Relaxed structures: I4/mmm HfH2(101) on I41/amd Sn(100)

4 cells of HfH2(101) on 2 of Sn(100), with [1-1-1] along [001]; the film is strained by +2.4% and −4.6% in the plane and +1.3% along its normal. The learned potential PET-MAD placed the film on the substrate, for up to three pairs of terminations. DFT then relaxed up to 6 Å on each side of the interface, with the rest of the substrate held and the rest of the film rigid, and the same atoms of each slab alone.

The interface (32 H, 16 Hf and 16 Sn atoms), relaxed in r2SCAN+rVV10:
64
Lattice="-6.3705 0 0 -3.1853 -5.8365 0 0 0 33.6" pbc="T T F"
Sn -6.809 -2.914 6.645
Sn -3.623 -2.914 6.645
Sn -6.81 -5.833 6.684
Sn -3.624 -5.833 6.684
Sn -4.948 -2.92 9.384
Sn -1.763 -2.92 9.384
Sn -5.422 -0.002 9.403
Sn -2.237 -0.002 9.403
Sn -7.225 -2.935 12.351
Sn -4.04 -2.935 12.351
Sn -6.355 -0.012 12.357
Sn -3.17 -0.011 12.357
Sn -9.107 -5.791 15.312
Sn -5.922 -5.791 15.312
Sn -7.596 -2.878 15.313
Sn -4.41 -2.878 15.313
H -7.555 -4.861 17.425
H -4.37 -4.861 17.425
H -5.964 -1.943 17.427
H -2.779 -1.943 17.427
Hf -5.964 -3.847 17.853
Hf -2.779 -3.847 17.853
Hf -4.369 -0.929 17.853
Hf -1.184 -0.929 17.853
H -9.145 -5.745 18.661
H -5.96 -5.745 18.661
H -7.552 -2.827 18.661
H -4.367 -2.827 18.661
H -5.953 -3.757 19.952
H -2.768 -3.757 19.952
H -4.36 -0.838 19.952
H -1.174 -0.838 19.952
Hf -9.135 -5.659 20.665
Hf -5.95 -5.659 20.665
Hf -7.545 -2.74 20.664
Hf -4.36 -2.74 20.664
H -7.538 -4.617 21.388
H -4.353 -4.617 21.388
H -5.946 -1.699 21.387
H -2.761 -1.699 21.388
H -9.114 -5.458 22.739
H -5.928 -5.458 22.739
H -7.521 -2.54 22.739
H -4.336 -2.54 22.739
Hf -7.508 -4.435 23.434
Hf -4.322 -4.435 23.434
Hf -5.915 -1.516 23.434
Hf -2.73 -1.516 23.434
H -5.9 -3.403 24.2
H -2.715 -3.403 24.2
H -4.308 -0.485 24.2
H -1.122 -0.485 24.2
H -7.423 -4.239 25.511
H -4.237 -4.239 25.511
H -5.83 -1.32 25.511
H -2.645 -1.32 25.511
Hf -5.822 -3.198 26.226
Hf -2.637 -3.198 26.226
Hf -4.23 -0.28 26.226
Hf -1.044 -0.28 26.226
H -9.004 -5.109 27.038
H -5.819 -5.109 27.038
H -7.411 -2.191 27.038
H -4.226 -2.191 27.038

The strained slab of I4/mmm HfH2(101) alone (32 H and 16 Hf atoms), relaxed in r2SCAN+rVV10:
48
Lattice="-6.3705 0 0 -3.1853 -5.8365 0 0 0 23.04" pbc="T T F"
H -7.551 -5.112 6.515
H -4.366 -5.112 6.515
H -5.958 -2.194 6.515
H -2.773 -2.194 6.515
Hf -5.96 -4.114 7.386
Hf -2.775 -4.114 7.386
Hf -4.367 -1.196 7.386
Hf -1.182 -1.196 7.386
H -7.548 -3.071 8.061
H -4.363 -3.071 8.061
H -5.955 -0.153 8.061
H -2.77 -0.153 8.061
H -5.937 -3.895 9.375
H -2.752 -3.895 9.375
H -4.344 -0.977 9.375
H -1.159 -0.976 9.375
Hf -9.116 -5.761 10.14
Hf -5.93 -5.761 10.14
Hf -7.523 -2.843 10.14
Hf -4.338 -2.843 10.14
H -7.517 -4.716 10.843
H -4.332 -4.716 10.843
H -5.924 -1.797 10.843
H -2.739 -1.797 10.843
H -9.083 -5.482 12.186
H -5.898 -5.482 12.186
H -7.491 -2.564 12.186
H -4.306 -2.564 12.186
Hf -7.477 -4.459 12.88
Hf -4.292 -4.459 12.88
Hf -5.885 -1.54 12.88
Hf -2.699 -1.54 12.88
H -5.87 -3.427 13.647
H -2.685 -3.427 13.647
H -4.277 -0.509 13.647
H -1.092 -0.509 13.647
H -7.393 -4.263 14.957
H -4.207 -4.263 14.957
H -5.8 -1.344 14.957
H -2.615 -1.344 14.957
Hf -5.792 -3.222 15.673
Hf -2.607 -3.222 15.673
Hf -4.199 -0.304 15.673
Hf -1.014 -0.304 15.673
H -8.974 -5.133 16.484
H -5.788 -5.133 16.484
H -7.381 -2.215 16.484
H -4.196 -2.215 16.484
